Relaxed point defects in In4Al3GaP8 (P1)

Each is one defect in a periodic cell, named by the atoms that it adds and removes. Nearby atoms may have rearranged, and its site needn't be the most stable one. Unless it was free, the lattice is the bulk crystal's, which may come from another functional.

Si in place of one P atom (Al9Ga3In12P23Si, charge +1), loosely relaxed in r2SCAN+rVV10:
48
Lattice="0.0024 6.9085 -6.5758 8.0052 0.0005 -6.5754 -8.0016 -6.9091 -6.5762" pbc="T T T"
P 2.894 2.402 -17.224
In -0.969 -2.305 -16.461
Al 1 1.19 -16.471
P 0.842 1.263 -14.1
P -1.072 -2.365 -13.927
P -2.953 1.118 -13.914
Ga -1.029 -4.593 -13.161
Al -2.992 -1.159 -13.235
In 0.983 -1.065 -13.147
Ga -1.028 2.215 -13.138
In 2.943 2.274 -13.117
P -3.055 -1.307 -10.908
P -0.913 -4.707 -10.807
P -0.931 2.148 -10.762
P 4.904 5.661 -10.77
P -5.117 -4.5 -10.579
P -6.882 -1.055 -10.616
P 1.133 -1.093 -10.592
P 2.858 2.381 -10.58
In -3.011 -5.77 -9.884
In -0.98 -2.34 -9.898
Al -4.955 -2.227 -9.924
In -3.061 1.035 -9.94
Al 0.992 1.146 -9.869
In 4.932 1.11 -9.861
Al 3.001 4.621 -9.871
Al 2.994 -2.325 -9.809
In -0.927 4.496 -9.81
P -4.752 -1.782 -7.569
P -7.079 -5.554 -7.504
P 3.132 -2.26 -7.453
Si -3.46 0.51 -7.466
P 0.926 1.191 -7.49
P 3.099 4.707 -7.522
P -0.983 -2.504 -7.334
P 5.104 1.061 -7.312
P -1.071 4.549 -7.278
In -4.969 -4.401 -6.603
In 3.034 2.362 -6.553
In 1.063 5.883 -6.573
In 1.035 -1.177 -6.536
Al 5.002 -1.174 -6.546
Ga -0.689 2.433 -6.431
Al -2.7 -1.389 -6.32
P -0.926 2.189 -4.159
P -3.057 -1.315 -4.048
P 1.098 -1.081 -3.999
Al 1.015 1.169 -3.283

Si in place of one P atom (Al9Ga3In12P23Si, charge +3), loosely relaxed in r2SCAN+rVV10:
48
Lattice="0.0024 6.9085 -6.5758 8.0052 0.0005 -6.5754 -8.0016 -6.9091 -6.5762" pbc="T T T"
P 2.845 2.483 -17.292
In -0.934 -2.303 -16.457
Al 1.021 1.156 -16.536
Si 3.315 0.401 -14.465
P 1.017 1.133 -14.168
P -1.092 -2.413 -13.935
P -2.779 1.12 -13.905
Ga -0.994 -4.62 -13.155
Al -2.94 -1.158 -13.198
In 0.874 -1.167 -13.025
Ga -0.935 2.3 -13.023
In 3.141 2.449 -12.925
P -0.885 -4.699 -10.811
P -3.013 -1.32 -10.848
P 4.951 5.656 -10.765
P -0.954 2.163 -10.664
P -5.062 -4.55 -10.577
P -6.855 -1.079 -10.637
P 1.133 -1.058 -10.526
P 2.888 2.415 -10.473
In -3.188 1.06 -10.082
Al -4.955 -2.287 -9.985
In -2.951 -5.79 -9.887
In -0.943 -2.369 -9.86
In 5.002 1.159 -9.853
Al 3.025 -2.266 -9.83
Al 0.998 1.176 -9.819
In -0.914 4.556 -9.831
Al 3.054 4.67 -9.818
P -4.864 -1.907 -7.597
P -7.067 -5.613 -7.522
P 3.153 -2.214 -7.473
P 0.969 1.245 -7.464
P 3.145 4.731 -7.477
P -0.981 -2.417 -7.3
P 5.147 1.064 -7.32
P -1.074 4.579 -7.311
In -4.95 -4.58 -6.638
In 1.064 5.846 -6.585
In 1.065 -1.104 -6.502
Al 5.034 -1.148 -6.53
In 3.107 2.372 -6.544
Al -2.914 -1.589 -6.353
Ga -0.56 2.557 -6.402
P -0.868 2.21 -4.169
P -3.048 -1.247 -4.105
P 1.141 -1.089 -3.989
Al 1.056 1.153 -3.297

Si in place of one P atom (Al9Ga3In12P23Si, charge +2, atomic moments summing to 0.5 μB), relaxed in r2SCAN+rVV10:
48
Lattice="0.0024 6.9085 -6.5758 8.0052 0.0005 -6.5754 -8.0016 -6.9091 -6.5762" pbc="T T T"
P 2.89 2.417 -17.233
In -0.95 -2.306 -16.461
Al 1.011 1.182 -16.488
P 0.853 1.244 -14.108
P -1.066 -2.373 -13.934
P -2.903 1.128 -13.926
Ga -1.011 -4.589 -13.156
Al -2.972 -1.156 -13.249
In 0.949 -1.076 -13.105
Ga -0.999 2.254 -13.116
In 2.901 2.33 -13.043
P -3.044 -1.324 -10.923
P -0.9 -4.707 -10.807
P 4.922 5.656 -10.766
P -0.934 2.145 -10.742
P -5.102 -4.524 -10.597
P -6.873 -1.058 -10.625
P 1.131 -1.093 -10.567
P 2.873 2.377 -10.543
Al -4.957 -2.257 -9.984
In -3.087 1.018 -9.991
In -2.996 -5.776 -9.899
In -0.982 -2.352 -9.893
Al 0.992 1.145 -9.853
In 4.966 1.119 -9.852
Al 3.018 4.635 -9.864
Al 2.991 -2.32 -9.793
In -0.912 4.498 -9.81
P -4.801 -1.796 -7.62
Si -3.718 0.373 -7.566
P -7.068 -5.549 -7.516
P 0.936 1.214 -7.483
P 3.111 4.719 -7.521
P 3.13 -2.253 -7.442
P -1.019 -2.448 -7.322
P 5.124 1.065 -7.312
P -1.059 4.591 -7.287
In -4.958 -4.456 -6.606
In 3.062 2.37 -6.565
In 1.076 5.897 -6.581
Al 5.01 -1.163 -6.533
In 1.022 -1.144 -6.518
Ga -0.597 2.529 -6.405
Al -2.816 -1.479 -6.28
P -0.905 2.197 -4.162
P -3.059 -1.313 -4.02
P 1.108 -1.087 -3.994
Al 1.03 1.163 -3.292

Si in place of one P atom (Al18Ga6In24P47Si, charge -1), relaxed in r2SCAN+rVV10:
96
Lattice="8.0047 -6.908 -6.5755 -8.0056 -6.909 6.5754 -7.9987 6.9079 -13.1519" pbc="T T T"
P 1.109 -1.066 -17.19
In -0.978 -2.33 -16.456
In -3.003 1.112 -16.439
P -4.878 -2.222 -14.08
P -1.089 -2.39 -13.926
P -2.89 1.065 -13.893
Ga -0.993 -4.634 -13.156
Al -2.968 -1.183 -13.151
In -6.99 -1.14 -13.159
In -4.979 2.33 -13.157
In -6.992 5.782 -13.161
In -4.961 -4.593 -13.138
In 0.988 -1.137 -13.14
P -8.913 -4.706 -10.788
Si -0.874 -4.719 -10.806
P -3.083 -1.228 -10.788
P -8.899 2.205 -10.802
P -5.11 -4.534 -10.595
P 2.939 -4.538 -10.599
P -6.893 -1.087 -10.615
P 1.115 -1.055 -10.597
P -5.1 2.384 -10.613
In -2.97 -5.77 -9.877
Al 1.045 -5.766 -9.86
Al -6.997 -5.731 -9.875
In -0.973 -2.381 -9.874
In -8.979 -2.341 -9.861
Al -4.984 -2.287 -9.883
In -11.005 1.108 -9.88
In -3.004 1.122 -9.871
Al -6.982 1.159 -9.897
P -4.904 -9.128 -7.503
P -7.097 -5.676 -7.503
P 0.924 -5.684 -7.483
P -12.89 -2.214 -7.511
P -4.889 -2.213 -7.509
P -7.094 1.232 -7.544
P -10.894 1.055 -7.351
P -2.91 -5.858 -7.306
P 5.115 -5.845 -7.319
P -9.086 -2.388 -7.313
P -1.089 -2.383 -7.305
P -2.898 1.066 -7.319
Al -2.991 -8.095 -6.58
In 1.002 -8.043 -6.567
Ga -8.998 -4.632 -6.58
In -4.984 -4.582 -6.582
Ga -1.005 -4.639 -6.598
In 3.019 -4.586 -6.57
Al -10.985 -1.176 -6.573
Al -2.978 -1.182 -6.579
In -6.993 -1.113 -6.574
In 0.993 -1.132 -6.578
In -5.004 2.318 -6.577
P -3.083 -8.179 -4.212
P 4.909 -8.155 -4.228
P -8.898 -4.693 -4.21
P -0.895 -4.707 -4.22
P -11.117 -1.258 -4.211
P -3.079 -1.242 -4.209
P 1.113 -7.99 -4.017
P -5.078 -4.533 -4.028
P 2.908 -4.527 -4.021
P -6.864 -1.107 -4.024
P 1.119 -1.073 -4.027
In -0.978 -9.26 -3.291
Al -5.008 -9.198 -3.302
Al 3.013 -9.197 -3.293
In -2.996 -5.809 -3.306
Al -6.981 -5.733 -3.308
Al 1.012 -5.74 -3.302
Al -13.011 -2.288 -3.297
In -8.991 -2.317 -3.304
Al -4.978 -2.301 -3.299
In -0.975 -2.343 -3.3
In -2.98 1.128 -3.296
P 0.916 -12.575 -0.93
P -4.899 -9.128 -0.929
P -7.096 -5.673 -0.935
P 0.91 -5.677 -0.932
P -4.892 -2.216 -0.931
P -2.896 -5.851 -0.753
P -1.085 -9.309 -0.744
P -9.093 -2.389 -0.745
P -1.083 -2.396 -0.748
Ga -0.995 -11.55 -0.003
Al -2.983 -8.099 -0.017
Ga -9.005 -4.634 -0.018
In -4.989 -4.583 -0.014
Ga -1 -4.641 -0.013
Al -2.981 -1.184 -0.014
P -3.086 -8.166 2.345
P -8.879 -4.708 2.35
P -5.09 -4.528 2.534
Al -4.992 -9.191 3.278
Al -6.977 -5.738 3.276

Si in place of one P atom (Al18Ga6In24P47Si, atomic moments summing to 0.5 μB), relaxed in r2SCAN+rVV10:
96
Lattice="8.0047 -6.908 -6.5755 -8.0056 -6.909 6.5754 -7.9987 6.9079 -13.1519" pbc="T T T"
P 1.101 -1.063 -17.182
In -0.993 -2.326 -16.457
In -3.017 1.12 -16.437
P -4.897 -2.218 -14.075
P -1.096 -2.393 -13.918
P -2.899 1.062 -13.889
Ga -1.001 -4.646 -13.183
Al -2.983 -1.189 -13.16
In -7.008 -1.131 -13.16
In 0.982 -1.141 -13.154
In -4.985 2.334 -13.161
In -7.004 5.785 -13.155
In -4.981 -4.589 -13.149
P -8.928 -4.693 -10.783
Si -0.883 -4.741 -10.826
P -3.106 -1.247 -10.789
P -8.908 2.217 -10.799
P -5.15 -4.516 -10.602
P 2.963 -4.527 -10.6
P -6.908 -1.064 -10.615
P 1.081 -1.098 -10.603
P -5.082 2.399 -10.614
Al -7.027 -5.73 -9.867
In -8.995 -2.327 -9.862
Al -5.025 -2.276 -9.869
In -11.016 1.117 -9.885
In -3.006 1.128 -9.858
Al -6.987 1.184 -9.901
In -3.034 -5.703 -9.842
Al 1.08 -5.721 -9.825
In -1.027 -2.33 -9.804
P -4.907 -9.124 -7.502
P -7.109 -5.678 -7.495
P 0.924 -5.681 -7.461
P -12.899 -2.208 -7.5
P -4.908 -2.213 -7.498
P -7.094 1.237 -7.546
P -10.911 1.061 -7.353
P -2.924 -5.846 -7.294
P 5.104 -5.844 -7.311
P -9.099 -2.389 -7.312
P -1.098 -2.389 -7.276
P -2.905 1.062 -7.314
Al -2.999 -8.095 -6.572
In 0.993 -8.049 -6.556
Ga -1.008 -4.652 -6.574
Ga -9.012 -4.632 -6.579
In -5.005 -4.579 -6.565
In 3.021 -4.578 -6.552
Al -10.99 -1.169 -6.577
Al -3.002 -1.183 -6.565
In -7.014 -1.11 -6.58
In 0.999 -1.129 -6.562
In -5.007 2.321 -6.576
P -3.098 -8.154 -4.208
P 4.895 -8.146 -4.219
P -8.914 -4.688 -4.209
P -0.911 -4.704 -4.208
P -3.1 -1.254 -4.202
P -11.096 -1.202 -4.205
P 1.097 -7.984 -4.013
P -5.119 -4.534 -4.018
P 2.893 -4.521 -4.008
P -6.904 -1.067 -4.026
P 1.101 -1.071 -4.017
In -0.995 -9.251 -3.284
Al -5.005 -9.194 -3.29
Al 2.997 -9.192 -3.29
In -3.015 -5.79 -3.289
Al -7.016 -5.744 -3.292
Al 0.998 -5.737 -3.292
Al -13.004 -2.256 -3.294
In -9.001 -2.311 -3.284
Al -5.014 -2.283 -3.287
In -0.988 -2.341 -3.286
In -2.975 1.116 -3.282
P 0.899 -12.574 -0.926
P -4.908 -9.125 -0.925
P -7.109 -5.678 -0.927
P 0.901 -5.668 -0.923
P -4.906 -2.214 -0.925
P -1.099 -9.305 -0.738
P -2.907 -5.847 -0.743
P -9.104 -2.393 -0.736
P -1.093 -2.39 -0.74
Ga -1.008 -11.544 0.001
Al -2.993 -8.094 -0.008
Ga -9.014 -4.638 -0.004
In -4.998 -4.583 -0.008
Ga -1.01 -4.634 -0.01
Al -2.991 -1.183 -0.006
P -3.102 -8.157 2.353
P -8.891 -4.701 2.359
P -5.102 -4.52 2.537
Al -5.006 -9.185 3.287
Al -6.988 -5.732 3.28
